Relaxed structures from a DFT study of these cases:
- Ag (Fm-3m)
- pseudomorphic Ag on Rh(111)

They can include metastable forms and reference structures, such as a clean host or a free molecule. Learned potentials proposed many of the starting structures, and made any amorphous part.

A clean slab (Rh8), relaxed in r2SCAN+rVV10 with the first 2 atoms held:
8
Lattice="2.6787 0 0 1.3393 2.3198 0 0 0 37.3" pbc="T T F"
Rh 1.339 0.773 2
Rh 2.679 1.547 4.187
Rh 0 0 6.351
Rh 1.339 0.773 8.551
Rh 2.679 1.547 10.737
Rh 0 0 12.937
Rh 1.339 0.773 15.106
Rh 2.679 1.547 17.253

Whole layers (AgRh8, net moment 0.4 μB), relaxed in r2SCAN+rVV10 with the first 2 atoms held:
9
Lattice="2.6787 0 0 1.3393 2.3198 0 0 0 37.3" pbc="T T F"
Rh 1.339 0.773 2
Rh 2.679 1.547 4.187
Rh 0.002 0 6.351
Rh 1.343 0.774 8.55
Rh 2.684 1.548 10.737
Rh 0.007 0.001 12.928
Rh 1.347 0.774 15.11
Rh 2.687 1.547 17.264
Ag 0.009 0 19.667

Whole layers (AgRh8, net moment 0.4 μB), relaxed in r2SCAN+rVV10 with the first 2 atoms held:
9
Lattice="2.6787 0 0 1.3393 2.3198 0 0 0 37.3" pbc="T T F"
Rh 1.339 0.773 2
Rh 2.679 1.547 4.187
Rh 0 0 6.351
Rh 1.34 0.773 8.549
Rh 2.68 1.546 10.734
Rh 1.341 2.319 12.926
Rh 1.342 0.772 15.108
Rh 2.681 1.545 17.26
Ag 1.342 0.772 19.673

A clean slab (Rh8), relaxed in PBEsol with the first 2 atoms held:
8
Lattice="2.673 0 0 1.3365 2.3149 0 0 0 37.2213" pbc="T T F"
Rh 1.337 0.772 1.996
Rh 2.673 1.543 4.178
Rh 0 0 6.34
Rh 1.337 0.772 8.533
Rh 2.673 1.543 10.715
Rh 0 0 12.908
Rh 1.337 0.772 15.075
Rh 2.673 1.543 17.214

Whole layers (AgRh8), relaxed in PBEsol with the first 2 atoms held:
9
Lattice="2.673 0 0 1.3365 2.3149 0 0 0 37.2213" pbc="T T F"
Rh 1.337 0.772 1.996
Rh 2.673 1.543 4.178
Rh 0.001 0 6.34
Rh 1.337 0.772 8.533
Rh 2.674 1.543 10.716
Rh 0.002 0 12.903
Rh 1.339 0.772 15.081
Rh 2.675 1.543 17.228
Ag 0.003 0 19.61

A clean slab (Rh8), relaxed in rev-vdW-DF2 with the first 2 atoms held:
8
Lattice="2.6953 0 0 1.3476 2.3342 0 0 0 37.5313" pbc="T T F"
Rh 1.348 0.778 2.012
Rh 2.695 1.556 4.213
Rh 0 0 6.392
Rh 1.348 0.778 8.604
Rh 2.695 1.556 10.803
Rh 0 0 13.015
Rh 1.348 0.778 15.199
Rh 2.695 1.556 17.359

Whole layers (AgRh8), relaxed in rev-vdW-DF2 with the first 2 atoms held:
9
Lattice="2.6953 0 0 1.3476 2.3342 0 0 0 37.5313" pbc="T T F"
Rh 1.348 0.778 2.012
Rh 2.695 1.556 4.213
Rh 0 0 6.392
Rh 1.348 0.778 8.604
Rh 2.696 1.556 10.805
Rh 0.001 0 13.01
Rh 1.349 0.778 15.205
Rh 2.696 1.556 17.372
Ag 0.001 0 19.788

A clean slab (Rh8), relaxed in RPBE with the first 2 atoms held:
8
Lattice="2.725 0 0 1.3625 2.36 0 0 0 37.946" pbc="T T F"
Rh 1.363 0.787 2.035
Rh 2.725 1.573 4.26
Rh 0 0 6.46
Rh 1.363 0.787 8.697
Rh 2.725 1.573 10.921
Rh 0 0 13.158
Rh 1.363 0.787 15.363
Rh 2.725 1.573 17.546

Whole layers (AgRh8), relaxed in RPBE with the first 2 atoms held:
9
Lattice="2.725 0 0 1.3625 2.36 0 0 0 37.946" pbc="T T F"
Rh 1.363 0.787 2.035
Rh 2.725 1.573 4.26
Rh 2.724 0 6.461
Rh 1.36 0.787 8.698
Rh 2.722 1.573 10.924
Rh 2.721 0 13.153
Rh 1.358 0.786 15.373
Rh 2.72 1.573 17.561
Ag 4.081 2.36 20.03

Whole layers (Ag2Rh8, net moment 0.4 μB), relaxed in r2SCAN+rVV10 with the first 2 atoms held:
10
Lattice="2.6787 0 0 1.3393 2.3198 0 0 0 37.3" pbc="T T F"
Rh 1.339 0.773 2
Rh 2.679 1.547 4.187
Rh 0.001 0 6.354
Rh 1.342 0.773 8.553
Rh 2.683 1.547 10.739
Rh 0.006 0 12.93
Rh 1.346 0.774 15.113
Rh 2.687 1.547 17.268
Ag 0.015 0.001 19.656
Ag 1.361 0.775 22.159

Whole layers (Ag2Rh8, net moment 0.4 μB), relaxed in r2SCAN+rVV10 with the first 2 atoms held:
10
Lattice="2.6787 0 0 1.3393 2.3198 0 0 0 37.3" pbc="T T F"
Rh 1.339 0.773 2
Rh 2.679 1.547 4.187
Rh 2.677 0 6.354
Rh 1.336 0.773 8.553
Rh 2.674 1.547 10.74
Rh 2.672 0 12.93
Rh 1.331 0.774 15.114
Rh 2.67 1.547 17.268
Ag 2.665 0 19.66
Ag 2.659 1.546 22.167

Whole layers (Ag2Rh8), relaxed in PBEsol with the first 2 atoms held:
10
Lattice="2.673 0 0 1.3365 2.3149 0 0 0 37.2213" pbc="T T F"
Rh 1.337 0.772 1.996
Rh 2.673 1.543 4.178
Rh 0 0 6.339
Rh 1.337 0.772 8.533
Rh 2.673 1.543 10.715
Rh 0 0 12.9
Rh 1.336 0.772 15.08
Rh 2.673 1.543 17.228
Ag 0 0 19.602
Ag 1.336 0.772 22.076

Whole layers (Ag2Rh8), relaxed in rev-vdW-DF2 with the first 2 atoms held:
10
Lattice="2.6953 0 0 1.3476 2.3342 0 0 0 37.5313" pbc="T T F"
Rh 1.348 0.778 2.012
Rh 2.695 1.556 4.213
Rh 0 0 6.392
Rh 1.348 0.778 8.604
Rh 2.696 1.556 10.804
Rh 0.001 0 13.008
Rh 1.349 0.778 15.205
Rh 2.696 1.556 17.372
Ag 0.002 0 19.775
Ag 1.353 0.779 22.297

Whole layers (Ag2Rh8), relaxed in RPBE with the first 2 atoms held:
10
Lattice="2.725 0 0 1.3625 2.36 0 0 0 37.946" pbc="T T F"
Rh 1.363 0.787 2.035
Rh 2.725 1.573 4.26
Rh 0.002 0 6.46
Rh 1.368 0.787 8.698
Rh 2.733 1.574 10.923
Rh 0.01 0 13.15
Rh 1.374 0.787 15.373
Rh 2.739 1.574 17.561
Ag 0.02 0.001 20.015
Ag 1.394 0.788 22.634

Whole layers (Ag3Rh8, net moment 0.4 μB), relaxed in r2SCAN+rVV10 with the first 2 atoms held:
11
Lattice="2.6787 0 0 1.3393 2.3198 0 0 0 37.3" pbc="T T F"
Rh 1.339 0.773 2
Rh 2.679 1.547 4.187
Rh 1.342 2.319 6.355
Rh 1.344 0.772 8.554
Rh 2.686 1.544 10.741
Rh 1.349 2.317 12.931
Rh 1.352 0.77 15.115
Rh 2.693 1.543 17.272
Ag 1.363 2.315 19.663
Ag 1.38 0.768 22.148
Ag 2.725 1.541 24.675

Whole layers (Ag3Rh8, net moment 0.4 μB), relaxed in r2SCAN+rVV10 with the first 2 atoms held:
11
Lattice="2.6787 0 0 1.3393 2.3198 0 0 0 37.3" pbc="T T F"
Rh 1.339 0.773 2
Rh 2.679 1.547 4.187
Rh 0.002 0.001 6.355
Rh 1.343 0.775 8.554
Rh 2.684 1.549 10.741
Rh 0.007 0.003 12.931
Rh 1.349 0.777 15.115
Rh 2.69 1.55 17.273
Ag 0.022 0.006 19.664
Ag 1.38 0.783 22.151
Ag 0.048 0.013 24.68

Whole layers (Ag3Rh8), relaxed in PBEsol with the first 2 atoms held:
11
Lattice="2.673 0 0 1.3365 2.3149 0 0 0 37.2213" pbc="T T F"
Rh 1.337 0.772 1.996
Rh 2.673 1.543 4.178
Rh 2.672 0.002 6.34
Rh 1.333 0.776 8.534
Rh 2.668 1.549 10.716
Rh 2.667 0.008 12.902
Rh 1.329 0.781 15.082
Rh 2.665 1.554 17.233
Ag 2.661 0.014 19.61
Ag 1.323 0.792 22.075
Ag 2.655 1.568 24.568

Whole layers (Ag3Rh8), relaxed in rev-vdW-DF2 with the first 2 atoms held:
11
Lattice="2.6953 0 0 1.3476 2.3342 0 0 0 37.5313" pbc="T T F"
Rh 1.348 0.778 2.012
Rh 2.695 1.556 4.213
Rh 1.352 2.334 6.393
Rh 1.357 0.777 8.605
Rh 2.708 1.554 10.806
Rh 1.364 2.332 13.009
Rh 1.367 0.775 15.207
Rh 2.717 1.553 17.376
Ag 1.376 2.33 19.782
Ag 1.383 0.772 22.288
Ag 2.733 1.55 24.835

Whole layers (Ag3Rh8), relaxed in RPBE with the first 2 atoms held:
11
Lattice="2.725 0 0 1.3625 2.36 0 0 0 37.946" pbc="T T F"
Rh 1.363 0.787 2.035
Rh 2.725 1.573 4.26
Rh 0 0 6.461
Rh 1.363 0.786 8.699
Rh 2.726 1.573 10.924
Rh 1.364 2.359 13.152
Rh 1.365 0.786 15.375
Rh 2.727 1.573 17.566
Ag 1.366 2.359 20.024
Ag 1.368 0.785 22.612
Ag 2.732 1.571 25.26

Whole layers (AgRh8, net moment 0.5 μB), relaxed in r2SCAN+rVV10 with the first 2 atoms held:
9
Lattice="2.6787 0 0 1.3393 2.3198 0 0 0 37.3" pbc="T T F"
Rh 1.339 0.773 2
Rh 2.679 1.547 4.187
Rh 0 0 6.355
Rh 1.34 0.773 8.552
Rh 2.679 1.546 10.743
Rh 0.001 0 12.925
Rh 1.34 0.773 15.078
Ag 2.68 1.546 17.474
Rh 1.34 2.319 19.846

Whole layers (AgRh8, net moment 0.5 μB), relaxed in r2SCAN+rVV10 with the first 2 atoms held:
9
Lattice="2.6787 0 0 1.3393 2.3198 0 0 0 37.3" pbc="T T F"
Rh 1.339 0.773 2
Rh 2.679 1.547 4.187
Rh 0 0 6.355
Rh 1.34 0.773 8.551
Rh 2.679 1.546 10.742
Rh 0.001 0 12.924
Rh 1.34 0.773 15.077
Ag 2.68 1.546 17.478
Rh 1.341 0.773 19.858

Whole layers (AgRh8), relaxed in PBEsol with the first 2 atoms held:
9
Lattice="2.673 0 0 1.3365 2.3149 0 0 0 37.2213" pbc="T T F"
Rh 1.337 0.772 1.996
Rh 2.673 1.543 4.178
Rh 0 0 6.34
Rh 1.337 0.772 8.533
Rh 2.673 1.543 10.719
Rh 0 0 12.898
Rh 1.337 0.771 15.045
Ag 2.673 1.543 17.419
Rh 0 0 19.755

Whole layers (AgRh8, net moment 0.4 μB), relaxed in rev-vdW-DF2 with the first 2 atoms held:
9
Lattice="2.6953 0 0 1.3476 2.3342 0 0 0 37.5313" pbc="T T F"
Rh 1.348 0.778 2.012
Rh 2.695 1.556 4.213
Rh 0 0 6.393
Rh 1.348 0.778 8.603
Rh 2.695 1.556 10.808
Rh 0 0 13.004
Rh 1.348 0.778 15.171
Ag 2.696 1.556 17.574
Rh 0 0 19.943

Whole layers (AgRh8, net moment 0.7 μB), relaxed in RPBE with the first 2 atoms held:
9
Lattice="2.725 0 0 1.3625 2.36 0 0 0 37.946" pbc="T T F"
Rh 1.363 0.787 2.035
Rh 2.725 1.573 4.26
Rh 0 0 6.461
Rh 1.363 0.787 8.697
Rh 2.725 1.573 10.926
Rh 0 0 13.146
Rh 1.363 0.786 15.334
Ag 2.726 1.573 17.795
Rh 1.363 2.36 20.215
